Relaxed structures: Fm-3m LiF(100) on Cmcm Sr3Sn2O7(100)

4 cells of LiF(100) on 1 of Sr3Sn2O7(100), with [01-1] along [001]; the film is strained by +3.2% and +1.8% in the plane and −1.4% along its normal. The learned potential PET-MAD placed the film on the substrate, for up to three pairs of terminations. DFT then relaxed up to 6 Å on each side of the interface, with the rest of the substrate held and the rest of the film rigid, and the same atoms of each slab alone.

The interface (36 F, 36 Li, 28 O, 8 Sn and 12 Sr atoms), relaxed in r2SCAN+rVV10:
120
Lattice="5.7091 0 0 0 5.7909 0 0 0 50.4" pbc="T T F"
O 1.438 1.78 6.916
O 4.27 4.007 6.916
Sr 4.271 1.554 7.136
Sr 1.43 4.234 7.138
O 5.701 0.005 8.66
O 2.845 5.782 8.674
Sn 1.426 1.437 8.914
Sn 4.282 4.35 8.915
O 0.005 2.9 9.225
O 2.86 2.887 9.232
O 1.421 1.052 10.934
Sr 4.281 1.466 10.945
Sr 1.431 4.325 10.943
O 4.282 4.738 10.934
O 0 2.896 12.655
O 2.854 2.896 12.655
Sn 1.427 1.442 12.95
Sn 4.282 4.349 12.95
O 0 0 13.193
O 2.854 0 13.193
Sr 4.282 1.51 14.765
Sr 1.427 4.281 14.765
O 1.427 1.758 14.977
O 4.282 4.033 14.977
O 4.282 1.137 17.149
O 1.427 4.654 17.149
Sr 1.427 1.386 17.36
Sr 4.282 4.405 17.36
O 0 2.896 18.933
O 2.854 2.896 18.933
Sn 4.282 1.453 19.175
Sn 1.427 4.338 19.175
O 0 0 19.471
O 2.854 0 19.471
Sr 1.488 1.443 21.18
O 4.215 1.825 21.197
O 1.361 3.965 21.197
Sr 4.342 4.349 21.18
O 0.174 0.212 22.939
O 3.029 5.58 22.94
Sn 4.238 1.451 23.214
Sn 1.383 4.342 23.213
O 2.6 2.679 23.439
O 5.455 3.114 23.437
Sr 1.235 1.384 25.061
Sr 4.088 4.407 25.06
O 4.325 1.126 25.214
O 1.47 4.665 25.214
Li 4.264 1.583 27.036
Li 1.409 4.209 27.037
F 0.409 2.539 27.299
F 3.264 3.249 27.295
F 2.865 0.215 27.704
F 0.011 5.571 27.704
Li 1.283 1.097 27.981
Li 4.14 4.688 27.98
Li 2.872 0.066 29.741
F 1.456 1.444 29.748
F 4.339 1.481 29.721
Li 0.057 2.879 29.698
Li 2.912 2.906 29.702
F 1.485 4.305 29.722
F 4.31 4.342 29.748
Li 0.018 5.72 29.743
F 2.893 0.005 31.687
Li 1.458 1.45 31.709
Li 4.325 1.457 31.676
F 0.041 2.895 31.691
F 2.895 2.891 31.691
Li 1.471 4.328 31.676
Li 4.313 4.335 31.709
F 0.038 5.781 31.687
F 1.464 1.445 33.652
F 4.319 1.445 33.652
Li 0.037 2.893 33.652
Li 2.892 2.893 33.652
F 1.464 4.341 33.652
F 4.319 4.341 33.652
Li 0.037 5.789 33.652
Li 2.892 5.789 33.652
Li 1.464 1.445 35.609
Li 4.319 1.445 35.609
F 0.037 2.893 35.609
F 2.892 2.893 35.609
Li 1.464 4.341 35.609
Li 4.319 4.341 35.609
F 0.037 5.789 35.609
F 2.892 5.789 35.609
F 1.464 1.445 37.565
F 4.319 1.445 37.565
Li 0.037 2.893 37.565
Li 2.892 2.893 37.565
F 1.464 4.341 37.565
F 4.319 4.341 37.565
Li 0.037 5.789 37.565
Li 2.892 5.789 37.565
Li 1.464 1.445 39.522
Li 4.319 1.445 39.522
F 0.037 2.893 39.522
F 2.892 2.893 39.522
Li 1.464 4.341 39.522
Li 4.319 4.341 39.522
F 0.037 5.789 39.522
F 2.892 5.789 39.522
Li 0.043 0.001 41.494
Li 2.897 0.001 41.494
F 1.467 1.444 41.481
F 4.321 1.444 41.481
Li 0.043 2.896 41.494
Li 2.897 2.896 41.494
F 1.467 4.34 41.481
F 4.321 4.34 41.481
Li 1.465 1.444 43.402
Li 4.32 1.444 43.402
Li 1.465 4.339 43.402
Li 4.32 4.339 43.402
F 0.042 2.892 43.481
F 2.897 2.892 43.481
F 0.042 5.788 43.481
F 2.897 5.788 43.481

The strained slab of Fm-3m LiF(100) alone (36 F and 36 Li atoms), relaxed in r2SCAN+rVV10:
72
Lattice="5.7091 0 0 0 5.7909 0 0 0 28.8" pbc="T T F"
F 0.026 2.892 6.543
F 2.88 2.892 6.544
F 0.027 5.787 6.544
F 2.882 5.787 6.544
Li 1.448 1.446 6.603
Li 4.303 1.442 6.603
Li 1.451 4.34 6.602
Li 4.306 4.338 6.603
F 1.452 1.445 8.528
F 4.308 1.444 8.528
Li 0.022 2.894 8.515
Li 2.877 2.891 8.515
F 1.453 4.34 8.528
F 4.308 4.34 8.528
Li 0.023 5.789 8.515
Li 2.878 5.786 8.515
Li 1.45 1.445 10.487
Li 4.306 1.44 10.486
F 0.025 2.893 10.486
F 2.879 2.893 10.486
Li 1.449 4.34 10.486
Li 4.302 4.338 10.486
F 0.024 5.79 10.486
F 2.879 5.788 10.486
F 1.45 1.446 12.447
F 4.305 1.446 12.447
Li 0.023 2.893 12.447
Li 2.877 2.893 12.447
F 1.45 4.341 12.447
F 4.305 4.341 12.447
Li 0.023 5.789 12.447
Li 2.877 5.789 12.447
Li 1.45 1.446 14.403
Li 4.305 1.446 14.403
F 0.023 2.893 14.403
F 2.877 2.893 14.403
Li 1.45 4.341 14.403
Li 4.305 4.341 14.403
F 0.023 5.789 14.403
F 2.877 5.789 14.403
F 1.45 1.446 16.36
F 4.305 1.446 16.36
Li 0.023 2.893 16.36
Li 2.877 2.893 16.36
F 1.45 4.341 16.36
F 4.305 4.341 16.36
Li 0.023 5.789 16.36
Li 2.877 5.789 16.36
Li 1.45 1.446 18.316
Li 4.305 1.446 18.316
F 0.023 2.893 18.316
F 2.877 2.893 18.316
Li 1.45 4.341 18.316
Li 4.305 4.341 18.316
F 0.023 5.789 18.316
F 2.877 5.789 18.316
Li 0.029 0.001 20.288
Li 2.883 0.001 20.288
F 1.452 1.444 20.276
F 4.307 1.444 20.276
Li 0.029 2.896 20.288
Li 2.883 2.896 20.288
F 1.452 4.34 20.276
F 4.307 4.34 20.276
Li 1.451 1.444 22.196
Li 4.306 1.444 22.196
Li 1.451 4.34 22.196
Li 4.306 4.34 22.196
F 0.028 2.893 22.275
F 2.882 2.893 22.275
F 0.028 5.788 22.275
F 2.882 5.788 22.275
